Relaxed structures from a DFT study of O at the coincidence interface of Rh(111) with Ta-terminated WC-type TaN(0001)

They can include metastable forms and reference structures, such as a clean host or a free molecule. Learned potentials proposed many of the starting structures, and made any amorphous part.

A periodic cell (N39ORh96Ta52), relaxed in r2SCAN with the first 42 atoms held:
188
Lattice="10.7495 0 0 -5.3747 9.3093 0 -5.3747 3.1031 24.1894" pbc="T T T"
Rh 2.995 0.157 0.047
Rh 0.379 0.377 0.047
Rh -3.879 7.311 0.047
N 0.799 2.875 20.367
N 3.673 3.554 20.371
N -4.192 4.278 20.402
N -1.276 5.026 20.371
N 1.623 5.718 20.35
N -6.252 6.426 20.367
N -3.349 7.147 20.393
N -0.427 7.853 20.367
N 2.473 8.575 20.371
N -5.403 9.31 20.393
N -2.502 10.007 20.393
N 0.404 10.711 20.402
N -7.465 11.475 20.402
Ta 0.372 4.586 21.834
Ta 3.23 5.201 21.834
Ta 1.268 7.368 21.834
Ta -3.751 8.821 21.839
Ta 5.277 3.033 21.867
Ta -2.529 3.896 21.867
Ta -4.65 5.93 21.858
Ta -1.665 6.715 21.858
Ta -6.618 8.068 21.858
Ta -0.798 9.489 21.858
Ta -8.628 10.225 21.867
Ta -5.806 11.045 21.858
Ta -2.97 11.681 21.858
Rh 0.361 3.271 24.041
Rh 3.103 3.512 24.026
Rh -1.027 5.54 24.026
Rh 1.623 5.718 23.971
Rh -6.376 5.848 24.041
Rh 0.135 8.035 24.041
Rh -7.955 8.103 24.026
Rh -5.049 8.054 24.039
Rh -2.438 8.081 24.039
Rh -3.767 10.329 24.039
Rh -3.614 5.725 24.094
Rh -6.501 10.251 24.094
Rh -1.139 10.488 24.094
Rh 5.684 1.817 2.127
Rh 8.35 1.877 2.127
Rh 4.307 4.124 2.126
Rh -1.097 4.194 2.127
Rh 1.637 4.164 2.113
Rh 6.965 4.154 2.127
Rh 0.273 6.485 2.113
Rh 2.965 6.507 2.114
Rh 1.666 8.839 2.126
Rh 3.003 1.796 2.165
Rh 0.289 1.896 2.174
Rh -2.463 6.487 2.166
Rh 5.603 6.474 2.174
Rh -3.751 8.823 2.242
Rh -1.018 8.787 2.174
Rh 4.333 8.874 2.165
Rh 4.32 1.049 4.337
Rh -1.055 1.081 4.337
Rh 7.012 1.056 4.309
Rh -2.405 3.409 4.31
Rh 0.288 3.419 4.329
Rh 2.955 3.396 4.329
Rh 5.64 3.384 4.311
Rh -3.769 5.719 4.337
Rh -1.053 5.728 4.33
Rh 1.623 5.719 4.296
Rh 4.284 5.712 4.329
Rh 0.3 8.026 4.327
Rh 2.969 8.034 4.329
Rh 1.627 1.076 4.372
Rh -5.107 8.044 4.372
Rh -2.399 8.038 4.372
Rh -1.062 2.617 6.492
Rh 1.607 2.631 6.537
Rh 4.287 2.629 6.491
Rh 6.998 2.616 6.46
Rh 2.955 4.947 6.546
Rh 5.652 4.945 6.492
Rh -2.385 4.958 6.49
Rh 0.289 4.952 6.545
Rh 4.305 7.25 6.536
Rh -3.743 7.268 6.533
Rh -1.044 7.278 6.536
Rh 1.625 7.26 6.544
Rh -5.104 9.592 6.533
Rh -2.41 9.608 6.534
Rh 0.28 9.596 6.492
Rh 2.967 9.571 6.49
Rh 8.336 1.794 8.611
Rh 5.616 1.868 8.611
Rh 7.041 4.187 8.611
Rh 0.26 1.801 8.727
Rh 2.934 1.858 8.716
Rh -1.028 4.145 8.682
Rh 4.311 4.212 8.684
Rh -2.378 6.514 8.716
Rh 5.697 6.499 8.727
Rh -3.753 8.823 8.71
Rh 1.583 8.802 8.684
Rh 4.31 8.787 8.716
Rh -1.091 8.858 8.727
Rh 1.624 4.165 8.765
Rh 0.275 6.494 8.765
Rh 2.967 6.5 8.765
Rh -2.349 3.341 10.712
Rh 5.67 3.467 10.712
Rh 1.55 10.35 10.712
Rh 0.354 3.307 11.042
Rh -3.633 5.669 10.973
Rh 4.346 5.826 11.04
Rh -5.064 8.03 10.996
Rh 0.169 8.026 11.041
Rh -2.41 8.082 10.995
Rh -6.542 10.298 10.973
Rh -3.781 10.354 10.997
Rh -1.078 10.501 10.974
Rh 3.075 3.517 11.073
Rh -1.008 5.563 11.073
Rh 1.624 5.719 11.117
Rh 2.804 8.077 11.073
O 6.998 2.615 12.725
Ta -0.437 1.707 13.226
Ta 2.357 2.345 13.218
Ta 5.115 3.083 13.169
Ta -2.405 4.015 13.169
Ta -4.622 5.94 13.226
Ta -1.666 6.77 13.217
Ta -6.571 8.041 13.217
Ta -3.751 8.822 13.207
Ta -0.822 9.509 13.226
Ta 2.161 10.06 13.169
Ta 0.393 4.584 13.256
Ta 3.223 5.22 13.256
Ta 1.256 7.352 13.256
N -2.05 2.129 14.683
N 0.797 2.873 14.716
N 3.659 3.562 14.706
N -4.18 4.332 14.684
N -1.261 5.035 14.706
N 1.624 5.719 14.745
N 4.502 6.426 14.715
N -3.342 7.158 14.681
N -0.427 7.858 14.716
N 2.474 8.559 14.706
N -5.396 9.299 14.681
N -2.515 10.008 14.681
N 0.352 10.694 14.684
Ta 2.447 2.373 16.105
Ta 5.347 3.086 16.079
Ta -2.518 3.81 16.078
Ta 0.381 4.53 16.118
Ta 3.275 5.237 16.118
Ta -4.581 5.956 16.101
Ta -1.686 6.679 16.105
Ta 1.215 7.389 16.118
Ta -6.64 8.104 16.105
Ta -3.751 8.822 16.096
Ta -0.854 9.536 16.101
Ta 2.041 10.259 16.079
Ta -5.818 10.973 16.101
N 0.795 2.854 17.542
N 3.695 3.558 17.537
N -4.168 4.279 17.529
N -1.283 5.004 17.537
N 1.623 5.718 17.544
N -6.231 6.433 17.542
N -3.342 7.15 17.539
N -0.443 7.868 17.541
N 2.458 8.593 17.537
N -5.403 9.303 17.539
N -2.509 10.012 17.539
N 0.39 10.732 17.53
N -7.476 11.453 17.53
Ta 5.344 3.083 18.974
Ta -2.519 3.813 18.974
Ta 0.378 4.529 18.968
Ta 3.276 5.235 18.968
Ta -4.586 5.953 18.975
Ta -1.69 6.674 18.974
Ta 1.216 7.391 18.968
Ta -6.641 8.11 18.974
Ta -3.751 8.821 18.975
Ta -0.85 9.533 18.975
Ta -8.705 10.258 18.974
Ta -5.818 10.978 18.975
Ta -2.922 11.68 18.974

A periodic cell (N39ORh96Ta52), relaxed in r2SCAN with the first 42 atoms held:
188
Lattice="10.7495 0 0 -5.3747 9.3093 0 -5.3747 3.1031 24.1894" pbc="T T T"
Rh 2.995 0.157 0.047
Rh 0.379 0.377 0.047
Rh -3.879 7.311 0.047
N 0.799 2.875 20.367
N 3.673 3.554 20.371
N -4.192 4.278 20.402
N -1.276 5.026 20.371
N 1.623 5.718 20.35
N -6.252 6.426 20.367
N -3.349 7.147 20.393
N -0.427 7.853 20.367
N 2.473 8.575 20.371
N -5.403 9.31 20.393
N -2.502 10.007 20.393
N 0.404 10.711 20.402
N -7.465 11.475 20.402
Ta 0.372 4.586 21.834
Ta 3.23 5.201 21.834
Ta 1.268 7.368 21.834
Ta -3.751 8.821 21.839
Ta 5.277 3.033 21.867
Ta -2.529 3.896 21.867
Ta -4.65 5.93 21.858
Ta -1.665 6.715 21.858
Ta -6.618 8.068 21.858
Ta -0.798 9.489 21.858
Ta -8.628 10.225 21.867
Ta -5.806 11.045 21.858
Ta -2.97 11.681 21.858
Rh 0.361 3.271 24.041
Rh 3.103 3.512 24.026
Rh -1.027 5.54 24.026
Rh 1.623 5.718 23.971
Rh -6.376 5.848 24.041
Rh 0.135 8.035 24.041
Rh -7.955 8.103 24.026
Rh -5.049 8.054 24.039
Rh -2.438 8.081 24.039
Rh -3.767 10.329 24.039
Rh -3.614 5.725 24.094
Rh -6.501 10.251 24.094
Rh -1.139 10.488 24.094
Rh 5.676 1.842 2.128
Rh 8.341 1.901 2.124
Rh 4.296 4.146 2.131
Rh -1.107 4.216 2.127
Rh 1.628 4.185 2.12
Rh 6.954 4.178 2.127
Rh 0.268 6.508 2.115
Rh 2.953 6.527 2.112
Rh 1.66 8.865 2.122
Rh 2.996 1.818 2.166
Rh 0.282 1.917 2.171
Rh -2.47 6.511 2.166
Rh 5.589 6.498 2.172
Rh -3.758 8.846 2.24
Rh -1.023 8.812 2.175
Rh 4.324 8.899 2.158
Rh -1.075 1.117 4.338
Rh 4.308 1.089 4.342
Rh 6.997 1.093 4.313
Rh -2.424 3.443 4.312
Rh 2.945 3.429 4.335
Rh 5.624 3.42 4.318
Rh 0.27 3.451 4.328
Rh -3.788 5.756 4.332
Rh -1.072 5.764 4.323
Rh 1.612 5.759 4.313
Rh 4.27 5.751 4.329
Rh 0.291 8.073 4.326
Rh 2.955 8.083 4.315
Rh 1.611 1.111 4.369
Rh -5.125 8.084 4.364
Rh -2.411 8.078 4.367
Rh -1.085 2.661 6.496
Rh 1.586 2.677 6.535
Rh 4.268 2.683 6.512
Rh 6.972 2.668 6.472
Rh -2.406 5.002 6.482
Rh 0.275 5.001 6.524
Rh 2.934 5.002 6.543
Rh 5.625 4.996 6.495
Rh -3.767 7.319 6.516
Rh -1.056 7.336 6.519
Rh 1.606 7.324 6.538
Rh 4.275 7.307 6.525
Rh -5.126 9.64 6.529
Rh 2.941 9.632 6.509
Rh -2.431 9.659 6.531
Rh 0.261 9.658 6.51
Rh 8.293 1.861 8.644
Rh 7 4.242 8.604
Rh 0.228 1.855 8.722
Rh 2.904 1.913 8.709
Rh 5.586 1.944 8.662
Rh -1.055 4.198 8.664
Rh 4.281 4.27 8.714
Rh -5.084 6.573 8.703
Rh -2.377 6.583 8.654
Rh 0.271 6.57 8.726
Rh 2.937 6.574 8.747
Rh -3.775 8.882 8.711
Rh -1.103 8.93 8.723
Rh 1.562 8.897 8.727
Rh 4.282 8.861 8.72
Rh 1.601 4.217 8.764
Rh -2.418 3.423 10.756
Rh -3.699 5.803 10.759
Rh 5.691 3.593 10.857
Rh -0.984 5.712 10.878
Rh 1.478 10.5 10.865
Rh 0.271 3.385 10.991
Rh 3.014 3.567 11.031
Rh 4.281 5.903 11.027
Rh -5.099 8.104 11.015
Rh 2.777 8.149 11.049
Rh -2.431 8.153 11.009
Rh -6.597 10.375 10.979
Rh -3.824 10.428 11.018
Rh -1.144 10.568 10.962
Rh 1.607 5.78 11.119
Rh 0.151 8.095 11.069
O -2.98 5.501 12.742
Ta 2.43 2.338 13.211
Ta 5.302 2.998 13.215
Ta -2.484 3.625 13.197
Ta 0.369 4.561 13.233
Ta 3.191 5.148 13.244
Ta -4.842 5.872 13.18
Ta -1.512 6.783 13.188
Ta 4.134 8.06 13.218
Ta -3.72 8.772 13.218
Ta -0.794 9.524 13.214
Ta 2.119 10.157 13.217
Ta -5.74 10.964 13.221
Ta 1.308 7.362 13.262
N -2.064 2.097 14.695
N 0.814 2.843 14.702
N 3.678 3.524 14.707
N -4.212 4.219 14.683
N -1.238 4.986 14.699
N 1.63 5.697 14.728
N 4.499 6.402 14.705
N -3.33 7.181 14.699
N -0.402 7.847 14.71
N 2.486 8.547 14.729
N -5.388 9.277 14.685
N -2.489 9.99 14.672
N 0.413 10.68 14.693
Ta 2.46 2.352 16.101
Ta 5.351 3.064 16.101
Ta -2.51 3.793 16.086
Ta 0.385 4.507 16.106
Ta 3.28 5.213 16.113
Ta -4.569 5.934 16.08
Ta -1.683 6.654 16.085
Ta 1.227 7.371 16.12
Ta -6.631 8.086 16.108
Ta -3.739 8.804 16.095
Ta -0.838 9.514 16.103
Ta 2.056 10.231 16.109
Ta -5.805 10.952 16.106
N 0.802 2.839 17.538
N 3.699 3.546 17.54
N -4.162 4.27 17.531
N -1.279 4.99 17.53
N 1.627 5.702 17.54
N -6.222 6.418 17.535
N -3.336 7.133 17.529
N -0.44 7.853 17.538
N 2.466 8.575 17.544
N -5.396 9.288 17.541
N -2.499 9.997 17.539
N 0.397 10.714 17.543
N -7.465 11.441 17.54
Ta 5.347 3.077 18.981
Ta -2.515 3.807 18.976
Ta 0.381 4.522 18.965
Ta 3.279 5.228 18.966
Ta -4.583 5.946 18.969
Ta -1.687 6.667 18.968
Ta 1.218 7.382 18.968
Ta -6.637 8.102 18.975
Ta -3.748 8.814 18.974
Ta -0.847 9.525 18.976
Ta -8.701 10.251 18.984
Ta -5.814 10.972 18.977
Ta -2.919 11.673 18.974

A periodic cell (N39ORh96Ta52), relaxed in r2SCAN with the first 42 atoms held:
188
Lattice="10.7495 0 0 -5.3747 9.3093 0 -5.3747 3.1031 24.1894" pbc="T T T"
Rh 2.995 0.157 0.047
Rh 0.379 0.377 0.047
Rh -3.879 7.311 0.047
N 0.799 2.875 20.367
N 3.673 3.554 20.371
N -4.192 4.278 20.402
N -1.276 5.026 20.371
N 1.623 5.718 20.35
N -6.252 6.426 20.367
N -3.349 7.147 20.393
N -0.427 7.853 20.367
N 2.473 8.575 20.371
N -5.403 9.31 20.393
N -2.502 10.007 20.393
N 0.404 10.711 20.402
N -7.465 11.475 20.402
Ta 0.372 4.586 21.834
Ta 3.23 5.201 21.834
Ta 1.268 7.368 21.834
Ta -3.751 8.821 21.839
Ta 5.277 3.033 21.867
Ta -2.529 3.896 21.867
Ta -4.65 5.93 21.858
Ta -1.665 6.715 21.858
Ta -6.618 8.068 21.858
Ta -0.798 9.489 21.858
Ta -8.628 10.225 21.867
Ta -5.806 11.045 21.858
Ta -2.97 11.681 21.858
Rh 0.361 3.271 24.041
Rh 3.103 3.512 24.026
Rh -1.027 5.54 24.026
Rh 1.623 5.718 23.971
Rh -6.376 5.848 24.041
Rh 0.135 8.035 24.041
Rh -7.955 8.103 24.026
Rh -5.049 8.054 24.039
Rh -2.438 8.081 24.039
Rh -3.767 10.329 24.039
Rh -3.614 5.725 24.094
Rh -6.501 10.251 24.094
Rh -1.139 10.488 24.094
Rh 5.684 1.803 2.119
Rh 8.349 1.866 2.124
Rh 4.307 4.111 2.123
Rh 6.965 4.142 2.124
Rh -1.1 4.183 2.128
Rh 1.635 4.155 2.117
Rh 0.274 6.473 2.116
Rh 2.964 6.494 2.119
Rh 1.665 8.827 2.122
Rh 3.003 1.786 2.162
Rh 0.287 1.888 2.174
Rh -2.463 6.475 2.164
Rh 5.601 6.461 2.171
Rh -3.75 8.812 2.239
Rh -1.017 8.772 2.167
Rh 4.332 8.865 2.165
Rh 4.324 1.035 4.325
Rh 7.008 1.042 4.305
Rh -1.06 1.068 4.338
Rh -2.409 3.389 4.315
Rh 0.283 3.4 4.331
Rh 2.958 3.373 4.326
Rh 5.642 3.361 4.307
Rh -3.768 5.695 4.335
Rh -1.06 5.708 4.329
Rh 1.622 5.701 4.315
Rh 4.286 5.689 4.328
Rh 0.298 8.014 4.324
Rh 2.968 8.022 4.326
Rh 1.624 1.061 4.366
Rh -5.107 8.026 4.362
Rh -2.397 8.023 4.362
Rh -1.071 2.593 6.507
Rh 1.601 2.611 6.533
Rh 4.294 2.607 6.497
Rh 6.995 2.592 6.475
Rh -2.385 4.926 6.501
Rh 0.283 4.926 6.544
Rh 2.951 4.921 6.536
Rh 5.658 4.916 6.494
Rh -3.74 7.246 6.511
Rh 1.617 7.237 6.533
Rh 4.299 7.224 6.516
Rh -1.043 7.257 6.528
Rh -5.109 9.573 6.518
Rh -2.409 9.59 6.515
Rh 0.276 9.581 6.496
Rh 2.953 9.555 6.488
Rh 8.32 1.758 8.646
Rh 7.05 4.144 8.645
Rh 0.249 1.777 8.726
Rh 2.934 1.837 8.693
Rh 5.613 1.852 8.659
Rh -1.045 4.112 8.711
Rh 4.324 4.171 8.687
Rh 5.694 6.45 8.662
Rh -2.377 6.489 8.693
Rh 2.954 6.475 8.746
Rh -3.748 8.803 8.678
Rh -1.091 8.842 8.714
Rh 1.581 8.784 8.692
Rh 4.294 8.761 8.671
Rh 1.619 4.14 8.758
Rh 0.264 6.465 8.758
Rh -2.358 3.234 10.826
Rh 5.729 3.456 10.834
Rh -5.079 7.987 10.76
Rh 1.511 10.35 10.807
Rh -3.602 5.645 10.94
Rh 3.058 3.483 11.007
Rh 4.337 5.754 10.955
Rh -2.404 8.038 10.993
Rh 0.164 7.996 11.01
Rh 2.788 8.018 11.017
Rh -6.523 10.229 10.974
Rh -3.776 10.336 10.987
Rh -1.108 10.48 10.959
Rh 0.363 3.276 11.056
Rh -1.008 5.535 11.058
Rh 1.614 5.685 11.12
O -4.949 7.643 12.791
Ta -0.436 1.721 13.225
Ta 2.383 2.427 13.215
Ta 5.25 2.991 13.206
Ta -2.497 3.879 13.197
Ta 3.229 5.201 13.236
Ta -4.665 5.719 13.187
Ta -1.683 6.727 13.221
Ta 1.237 7.353 13.243
Ta 3.959 8.134 13.224
Ta -3.584 8.982 13.203
Ta -0.762 9.491 13.21
Ta 2.094 10.279 13.2
Ta 0.357 4.59 13.257
N -2.089 2.17 14.68
N 0.795 2.89 14.713
N 3.667 3.552 14.705
N -4.185 4.265 14.683
N -1.274 5.023 14.708
N 1.614 5.72 14.727
N 4.477 6.402 14.709
N -3.291 7.143 14.706
N -0.422 7.857 14.711
N 2.46 8.582 14.705
N -5.404 9.373 14.701
N -2.489 10.025 14.691
N 0.401 10.715 14.695
Ta 2.453 2.378 16.107
Ta 5.342 3.082 16.101
Ta -2.518 3.814 16.098
Ta 0.378 4.534 16.117
Ta 3.274 5.24 16.108
Ta -4.583 5.961 16.085
Ta -1.688 6.676 16.104
Ta 1.214 7.394 16.115
Ta -6.634 8.114 16.094
Ta -3.75 8.821 16.086
Ta -0.844 9.536 16.106
Ta 2.044 10.262 16.101
Ta -5.815 10.986 16.104
N 0.799 2.857 17.543
N 3.695 3.563 17.539
N -4.171 4.285 17.537
N -1.283 5.005 17.542
N 1.624 5.722 17.541
N -6.229 6.439 17.531
N -3.345 7.153 17.532
N -0.443 7.87 17.541
N 2.46 8.594 17.538
N -5.401 9.305 17.534
N -2.506 10.013 17.539
N 0.391 10.73 17.542
N -7.474 11.456 17.541
Ta 5.344 3.085 18.981
Ta -2.519 3.815 18.981
Ta 0.379 4.53 18.968
Ta 3.276 5.237 18.965
Ta -4.587 5.955 18.97
Ta -1.691 6.675 18.974
Ta 1.216 7.392 18.967
Ta -6.641 8.111 18.97
Ta -3.751 8.822 18.971
Ta -0.85 9.533 18.977
Ta -8.704 10.259 18.982
Ta -5.817 10.98 18.977
Ta -2.922 11.681 18.974

A periodic cell (N39ORh96Ta52), relaxed in r2SCAN with the first 42 atoms held:
188
Lattice="10.7495 0 0 -5.3747 9.3093 0 -5.3747 3.1031 24.1894" pbc="T T T"
Rh 2.995 0.157 0.047
Rh 0.379 0.377 0.047
Rh -3.879 7.311 0.047
N 0.799 2.875 20.367
N 3.673 3.554 20.371
N -4.192 4.278 20.402
N -1.276 5.026 20.371
N 1.623 5.718 20.35
N -6.252 6.426 20.367
N -3.349 7.147 20.393
N -0.427 7.853 20.367
N 2.473 8.575 20.371
N -5.403 9.31 20.393
N -2.502 10.007 20.393
N 0.404 10.711 20.402
N -7.465 11.475 20.402
Ta 0.372 4.586 21.834
Ta 3.23 5.201 21.834
Ta 1.268 7.368 21.834
Ta -3.751 8.821 21.839
Ta 5.277 3.033 21.867
Ta -2.529 3.896 21.867
Ta -4.65 5.93 21.858
Ta -1.665 6.715 21.858
Ta -6.618 8.068 21.858
Ta -0.798 9.489 21.858
Ta -8.628 10.225 21.867
Ta -5.806 11.045 21.858
Ta -2.97 11.681 21.858
Rh 0.361 3.271 24.041
Rh 3.103 3.512 24.026
Rh -1.027 5.54 24.026
Rh 1.623 5.718 23.971
Rh -6.376 5.848 24.041
Rh 0.135 8.035 24.041
Rh -7.955 8.103 24.026
Rh -5.049 8.054 24.039
Rh -2.438 8.081 24.039
Rh -3.767 10.329 24.039
Rh -3.614 5.725 24.094
Rh -6.501 10.251 24.094
Rh -1.139 10.488 24.094
Rh 5.68 1.857 2.132
Rh 8.345 1.915 2.126
Rh -1.103 4.231 2.124
Rh 1.634 4.2 2.12
Rh 4.301 4.159 2.127
Rh 6.958 4.193 2.128
Rh 0.272 6.524 2.119
Rh 2.956 6.543 2.111
Rh 1.662 8.881 2.127
Rh 3.002 1.832 2.168
Rh 0.287 1.93 2.168
Rh -2.465 6.525 2.169
Rh 5.59 6.51 2.17
Rh -1.02 8.828 2.18
Rh -3.754 8.859 2.241
Rh 4.325 8.91 2.16
Rh -1.065 1.14 4.332
Rh 4.316 1.113 4.348
Rh 7.004 1.119 4.32
Rh 5.63 3.449 4.321
Rh -2.418 3.469 4.309
Rh 0.28 3.474 4.32
Rh 2.955 3.452 4.337
Rh -3.783 5.781 4.338
Rh -1.065 5.788 4.324
Rh 1.622 5.78 4.317
Rh 4.28 5.773 4.319
Rh 0.297 8.094 4.335
Rh 2.966 8.1 4.322
Rh 1.62 1.132 4.368
Rh -5.116 8.102 4.365
Rh -2.405 8.1 4.37
Rh -1.075 2.691 6.483
Rh 1.599 2.709 6.531
Rh 4.281 2.712 6.517
Rh 6.978 2.7 6.469
Rh -2.4 5.034 6.479
Rh 0.293 5.037 6.513
Rh 2.95 5.031 6.547
Rh 5.636 5.028 6.515
Rh -3.758 7.348 6.529
Rh 4.295 7.331 6.536
Rh -1.046 7.363 6.528
Rh 1.624 7.352 6.543
Rh -5.112 9.667 6.525
Rh -2.418 9.687 6.534
Rh 0.273 9.689 6.516
Rh 2.951 9.658 6.502
Rh 8.3 1.905 8.62
Rh -3.738 4.299 8.618
Rh -1.048 4.266 8.621
Rh 0.243 1.892 8.698
Rh 2.922 1.944 8.719
Rh 5.597 1.988 8.675
Rh 4.297 4.297 8.727
Rh -5.069 6.606 8.747
Rh -2.381 6.621 8.686
Rh 0.282 6.605 8.74
Rh -3.758 8.914 8.718
Rh 1.574 8.935 8.73
Rh 4.295 8.885 8.702
Rh -1.092 8.963 8.718
Rh 1.609 4.245 8.768
Rh 2.954 6.6 8.756
Rh -2.418 3.489 10.679
Rh 0.288 3.485 10.878
Rh 5.72 3.658 10.889
Rh -3.627 5.848 10.941
Rh -1.01 5.775 10.922
Rh -6.581 10.42 10.879
Rh 1.512 10.57 10.87
Rh -5.101 8.178 11.041
Rh -2.402 8.216 11.01
Rh 0.195 8.172 11.009
Rh -3.812 10.487 11.024
Rh -1.118 10.618 10.979
Rh 3.031 3.614 11.065
Rh 1.636 5.844 11.115
Rh 4.313 5.966 11.051
Rh 2.804 8.205 11.065
O -0.843 3.293 12.758
Ta -2.715 3.86 13.141
Ta 2.427 2.322 13.224
Ta 5.261 2.974 13.211
Ta 0.458 4.695 13.214
Ta -4.659 5.912 13.212
Ta -1.674 6.67 13.206
Ta 1.269 7.399 13.245
Ta 4.128 7.995 13.24
Ta -3.687 8.748 13.224
Ta -0.804 9.472 13.206
Ta 2.137 10.166 13.216
Ta -5.728 10.744 13.2
Ta 3.263 5.183 13.256
N -2.113 2.076 14.685
N 0.85 2.81 14.708
N 3.686 3.526 14.711
N -4.203 4.247 14.676
N -1.284 5.022 14.689
N 1.637 5.702 14.721
N 4.505 6.39 14.731
N -3.35 7.111 14.684
N -0.428 7.835 14.702
N 2.478 8.536 14.722
N -5.391 9.239 14.707
N -2.49 9.966 14.676
N 0.397 10.674 14.681
Ta 2.457 2.342 16.102
Ta 5.345 3.056 16.101
Ta -2.51 3.779 16.07
Ta 0.38 4.494 16.088
Ta 3.279 5.208 16.118
Ta -4.583 5.923 16.104
Ta -1.685 6.644 16.094
Ta 1.217 7.365 16.114
Ta -6.638 8.074 16.118
Ta -3.744 8.787 16.104
Ta -0.846 9.504 16.099
Ta 2.048 10.227 16.1
Ta -5.812 10.948 16.088
N 0.796 2.835 17.528
N 3.696 3.54 17.541
N -4.164 4.26 17.534
N -1.278 4.98 17.524
N 1.622 5.697 17.535
N -6.228 6.412 17.545
N -3.34 7.126 17.539
N -0.443 7.846 17.537
N 2.46 8.57 17.544
N -5.398 9.284 17.541
N -2.504 9.989 17.539
N 0.392 10.709 17.541
N -7.467 11.437 17.529
Ta 5.346 3.073 18.981
Ta -2.516 3.803 18.972
Ta 0.379 4.519 18.959
Ta 3.276 5.224 18.968
Ta -4.584 5.942 18.977
Ta -1.689 6.663 18.97
Ta 1.215 7.379 18.966
Ta -6.64 8.1 18.978
Ta -3.749 8.811 18.976
Ta -0.849 9.521 18.976
Ta -8.703 10.248 18.981
Ta -5.816 10.969 18.971
Ta -2.922 11.67 18.973
